Relaxed surfaces of BaIrAs2 (P21/m)

Miller indices refer to the conventional cell with roughly a = 4.1 Å, b = 4.0 Å, c = 11.8 Å, beta = 90.5°. A slab's termination, or an adsorbate's site, needn't be the most stable one. Unless it was free, the lattice is the bulk crystal's, which may come from another functional.

A (001) slab (8 As, 4 Ba and 4 Ir atoms), relaxed in r2SCAN with the first 4 atoms held:
16
Lattice="5.7914 0 0 0.1608 5.7891 0 0 0 27.4051" pbc="T T F"
As 4.283 2.758 12.45
As 1.468 5.652 12.45
Ba 1.396 2.766 14.243
Ba 4.372 5.661 14.243
Ba 1.469 5.653 8.26
As 1.389 2.76 9.689
As 4.365 5.653 9.689
Ir 2.8 1.315 11.086
Ir 5.688 1.316 11.064
Ir 2.881 4.202 11.064
Ir 5.766 4.2 11.087
As 5.632 1.3 16.783
As 2.864 4.146 16.783
As 0.379 4.593 16.903
As 3.072 1.579 17.026
Ba 4.686 3.15 19.192
